Relaxed surfaces of Cr3Nb9S16 (P-6)

Miller indices refer to the conventional cell with roughly a = 9.5 Å, c = 6.7 Å. A slab's termination, or an adsorbate's site, needn't be the most stable one. Unless it was free, the lattice is the bulk crystal's, which may come from another functional.

A (10-10) slab (12 Cr, 36 Nb and 64 S atoms), relaxed in r2SCAN with the first 40 atoms held:
112
Lattice="11.7553 0 0 3.6647 11.1695 0 0 0 29.9362" pbc="T T F"
Nb 11.246 1.91 12.267
Nb 9.366 4.506 12.267
Nb 7.201 7.494 12.267
Nb 5.32 10.091 12.267
S 9.406 0.399 12.918
S 7.357 3.228 12.918
S 5.36 5.984 12.918
S 3.312 8.812 12.918
S 11.167 3.831 13.746
S 7.122 9.416 13.746
S 1.221 0.885 13.757
S 8.931 6.469 13.757
Nb 9.213 2.416 14.304
Cr 7.049 5.106 14.32
Nb 5.167 8 14.304
Cr 14.759 10.69 14.32
S 7.386 1.093 15.616
S 3.341 6.678 15.616
S 5.464 3.957 15.825
S 13.174 9.542 15.825
S 10.792 1.289 16.033
S 8.634 4.267 16.033
S 6.746 6.873 16.033
S 4.589 9.852 16.033
S 3.832 0.676 16.132
S 1.836 3.43 16.132
S 11.542 6.26 16.132
S 9.546 9.015 16.132
Cr 1.504 1.089 16.231
Cr 9.214 6.674 16.231
Nb 11.179 3.84 16.351
Nb 7.134 9.425 16.351
Nb 5.834 1.959 17.273
Nb 3.681 4.933 17.273
Nb 13.544 7.544 17.273
Nb 11.391 10.518 17.273
Nb 8.759 2.087 17.424
Nb 4.714 7.672 17.424
Cr 6.796 4.923 17.553
Cr 14.506 10.507 17.553
S 11.22 3.87 7.367
S 7.175 9.455 7.367
S 1.545 1.119 7.624
S 9.255 6.704 7.624
S 4.84 1.465 7.696
S 2.901 4.142 7.696
S 12.55 7.05 7.696
S 10.611 9.727 7.696
S 9.659 0.603 7.899
S 7.629 3.405 7.899
S 5.614 6.188 7.899
S 3.584 8.99 7.899
Cr 5.304 3.842 8.164
Cr 13.014 9.427 8.164
Nb 7.266 1.005 8.288
Nb 3.22 6.59 8.288
Nb 11.517 2.1 9.026
Nb 9.631 4.703 9.026
Nb 7.472 7.685 9.026
Nb 5.586 10.288 9.026
Nb 12.581 4.855 9.112
Nb 8.536 10.44 9.112
Cr 3.004 2.176 9.183
Cr 10.714 7.761 9.183
Nb 9.136 0.345 10.336
Nb 7.222 2.988 10.336
Nb 5.091 5.93 10.336
Nb 3.176 8.573 10.336
S 9.688 2.76 10.532
S 4.779 3.462 10.456
S 7.674 5.558 10.548
S 5.643 8.345 10.532
S 12.489 9.047 10.456
S 15.384 11.143 10.548
S 6.709 0.602 10.597
S 2.664 6.187 10.597
S 3.313 0.284 10.689
S 1.302 3.059 10.689
S 11.023 5.869 10.689
S 9.012 8.644 10.689
Nb 3.415 0.177 18.518
S 0.96 0.696 18.511
Nb 1.233 3.19 18.518
Nb 11.125 5.762 18.518
S 8.67 6.28 18.511
Nb 8.943 8.774 18.518
S 10.582 3.408 18.711
S 6.537 8.993 18.711
S 5.877 0 18.804
S 3.813 2.762 18.793
S 1.832 5.584 18.804
S 11.523 8.346 18.793
S 9.215 0.27 19.015
S 7.175 3.087 19.015
S 5.17 5.855 19.015
S 3.129 8.672 19.015
Nb 5.514 1.732 20.586
Nb 3.365 4.7 20.586
Nb 13.225 7.316 20.586
Nb 11.075 10.285 20.586
S 3.489 0.311 21.191
S 1.383 3.218 21.191
S 11.199 5.896 21.191
S 9.093 8.803 21.191
S 5.14 3.723 22
S 12.85 9.308 22
S 7.392 1.097 22.079
S 3.346 6.681 22.079
Cr 3.264 2.365 22.184
Cr 10.974 7.949 22.184
Nb 13.217 5.316 22.389
Nb 9.172 10.901 22.389

A (10-11) slab (6 Cr, 18 Nb and 32 S atoms, net moment 2.8 μB), relaxed in r2SCAN with the first 19 atoms held:
56
Lattice="9.5137 0 0 4.7823 10.7386 0 0 0 25.7717" pbc="T T F"
S 12.418 7.725 11.048
Nb 7.664 7.272 11.252
Nb 6.566 4.559 11.421
S 1.893 4.004 11.886
Nb 10.661 6.308 12.047
S 3.087 0.818 12.276
S 9.523 8.633 12.507
Nb 4.138 2.992 12.735
S 5.973 8.431 12.676
Nb 5.467 0.402 12.778
S 8.29 5.528 12.885
S 4.772 5.495 13.037
S 6.549 2.561 13.095
Cr 3.689 7.713 13.277
S 12.418 9.91 13.657
Cr 6.641 6.675 14.147
Nb 7.664 9.63 14.067
S 11.548 6.388 14.387
Nb 10.661 8.678 14.876
S 6.158 3.908 7.4
Cr 3.928 3.48 8.167
S 2.85 5.5 8.324
S 2.163 2.055 8.822
Nb 7.58 5.123 8.971
Cr 6.62 2.341 9.099
S 7.991 9.352 9.49
Nb 10.767 4.188 9.62
S 9.564 6.432 9.64
S 5.83 6.419 9.908
Cr 3.865 0.839 10.071
S 8.422 3.245 10.24
S 6.222 0.327 10.31
S 4.768 3.197 10.341
Nb 10.184 8.736 10.266
Nb 3.559 5.391 10.693
S 3.113 3.077 15.004
S 4.756 0.143 15.126
S 1.106 0.056 15.29
Nb 5.491 2.512 15.32
Cr 4.033 5.253 15.428
S 4.814 7.615 15.511
S 8.284 7.704 15.514
S 6.373 4.777 15.662
Nb 13.063 9.835 16.051
S 7.605 1.39 16.423
Nb 3.019 0.916 16.506
Nb 6.641 9.023 16.817
Nb 5.837 0.004 17.213
S 11.384 8.437 17.211
S 2.986 5.144 17.551
Nb 4.129 7.267 17.737
Nb 5.309 4.689 17.753
S 4.748 2.252 17.864
S 8.319 10.031 18.201
S 4.709 9.634 18.291
S 6.276 6.698 18.624

A (10-10) slab (6 Cr, 18 Nb and 32 S atoms), relaxed in RPBE with the first 20 atoms held:
56
Lattice="11.6999 0 0 3.9506 11.0128 0 0 0 21.7144" pbc="T T F"
Nb 13.193 5.167 6.277
Nb 9.318 10.673 6.277
Cr 3.289 2.315 6.447
Cr 11.115 7.821 6.447
S 7.294 1.016 6.534
S 5.178 3.644 6.516
S 3.42 6.523 6.534
S 13.003 9.15 6.516
S 3.375 0.302 7.52
S 1.424 3.074 7.52
S 11.2 5.809 7.52
S 9.249 8.581 7.52
Nb 5.447 1.713 8.058
Nb 3.451 4.549 8.058
Nb 13.273 7.219 8.058
Nb 11.277 10.056 8.058
S 9.167 0.218 9.594
S 7.175 3.048 9.594
S 5.292 5.724 9.594
S 3.3 8.555 9.594
S 10.578 3.327 9.845
S 6.703 8.833 9.845
S 3.858 2.715 9.876
S 13.611 5.461 9.921
S 11.683 8.221 9.876
S 9.736 10.968 9.921
S 0.79 0.556 9.952
S 8.616 6.063 9.952
Nb 3.227 0.233 10.152
Nb 1.309 2.958 10.152
Nb 11.052 5.74 10.152
Nb 9.134 8.465 10.152
Nb 8.742 2.035 11.215
Cr 6.749 4.749 11.189
Nb 4.867 7.541 11.215
Cr 14.574 10.255 11.189
Nb 5.806 2.074 11.408
Nb 3.913 4.765 11.408
Nb 13.632 7.58 11.408
Nb 11.738 10.271 11.408
Cr 1.442 1.015 12.079
Cr 9.268 6.521 12.079
Nb 11.16 3.737 12.166
Nb 7.285 9.243 12.166
S 3.713 0.647 12.57
S 1.862 3.276 12.57
S 11.538 6.153 12.57
S 9.688 8.783 12.57
S 10.789 1.274 12.687
S 8.717 4.219 12.687
S 6.914 6.78 12.687
S 4.842 9.725 12.687
S 7.342 1.05 13.035
S 5.528 3.89 12.989
S 3.468 6.556 13.035
S 13.353 9.396 12.989

A (10-10) slab with C added as an adsorbate (1 C, 6 Cr, 18 Nb and 32 S atoms, net moment 1.4 μB), relaxed in RPBE with the first 40 atoms held:
57
Lattice="11.6999 0 0 3.9506 11.0128 0 0 0 21.7144" pbc="T T F"
S 7.367 1.067 6.161
S 5.54 3.898 6.206
S 3.492 6.574 6.161
S 13.365 9.404 6.206
S 10.797 1.295 6.455
S 8.739 4.219 6.455
S 6.922 6.801 6.455
S 4.864 9.726 6.455
S 3.758 0.671 6.587
S 1.9 3.311 6.587
S 11.583 6.177 6.587
S 9.726 8.817 6.587
Nb 11.187 3.755 6.95
Nb 7.312 9.262 6.95
Cr 1.479 1.041 7.014
Cr 9.304 6.547 7.014
Nb 5.827 2.083 7.789
Nb 3.928 4.782 7.789
Nb 13.653 7.589 7.789
Nb 11.753 10.288 7.789
Nb 8.756 2.045 7.988
Cr 6.755 4.754 8.007
Nb 4.881 7.551 7.988
Cr 14.581 10.26 8.007
Nb 3.207 0.278 8.991
Nb 1.345 2.925 8.991
Nb 11.033 5.785 8.991
Nb 9.17 8.431 8.991
S 0.792 0.557 9.081
S 8.617 6.064 9.081
S 10.623 3.359 9.244
S 6.748 8.865 9.244
S 3.879 2.73 9.323
S 13.625 5.471 9.292
S 11.704 8.236 9.323
S 9.75 10.977 9.292
S 9.167 0.218 9.621
S 7.175 3.048 9.621
S 5.292 5.724 9.621
S 3.3 8.555 9.621
Nb 5.415 1.76 11.105
Nb 3.468 4.541 11.148
Nb 13.265 7.241 11.139
Nb 11.297 9.998 11.127
S 9.292 8.524 11.532
S 1.395 3.096 11.675
S 11.224 5.92 11.848
S 3.445 0.297 11.864
S 3.442 6.534 12.629
S 7.19 0.952 12.687
S 5.209 3.644 12.684
S 13.032 9.144 12.673
Cr 3.269 2.408 12.76
Cr 11.022 8.071 12.91
Nb 13.234 5.152 12.953
Nb 9.402 10.34 13.084
C 10.242 8.893 14.23

A (10-10) slab (6 Cr, 18 Nb and 32 S atoms), relaxed in RPBE with the first 40 atoms held:
56
Lattice="11.6999 0 0 3.9506 11.0128 0 0 0 21.7144" pbc="T T F"
S 7.367 1.067 6.161
S 5.54 3.898 6.206
S 3.492 6.574 6.161
S 13.365 9.404 6.206
S 10.797 1.295 6.455
S 8.739 4.219 6.455
S 6.922 6.801 6.455
S 4.864 9.726 6.455
S 3.758 0.671 6.587
S 1.9 3.311 6.587
S 11.583 6.177 6.587
S 9.726 8.817 6.587
Nb 11.187 3.755 6.95
Nb 7.312 9.262 6.95
Cr 1.479 1.041 7.014
Cr 9.304 6.547 7.014
Nb 5.827 2.083 7.789
Nb 3.928 4.782 7.789
Nb 13.653 7.589 7.789
Nb 11.753 10.288 7.789
Nb 8.756 2.045 7.988
Cr 6.755 4.754 8.007
Nb 4.881 7.551 7.988
Cr 14.581 10.26 8.007
Nb 3.207 0.278 8.991
Nb 1.345 2.925 8.991
Nb 11.033 5.785 8.991
Nb 9.17 8.431 8.991
S 0.792 0.557 9.081
S 8.617 6.064 9.081
S 10.623 3.359 9.244
S 6.748 8.865 9.244
S 3.879 2.73 9.323
S 13.625 5.471 9.292
S 11.704 8.236 9.323
S 9.75 10.977 9.292
S 9.167 0.218 9.621
S 7.175 3.048 9.621
S 5.292 5.724 9.621
S 3.3 8.555 9.621
Nb 5.45 1.714 11.15
Nb 13.276 7.219 11.149
Nb 3.451 4.548 11.159
Nb 11.276 10.053 11.159
S 3.391 0.325 11.739
S 1.398 3.074 11.662
S 11.215 5.831 11.736
S 9.226 8.577 11.664
S 7.297 1.016 12.676
S 5.182 3.631 12.702
S 3.422 6.523 12.677
S 13.009 9.137 12.702
Cr 3.244 2.379 12.779
Cr 11.074 7.884 12.776
Nb 13.218 5.133 12.942
Nb 9.344 10.638 12.94
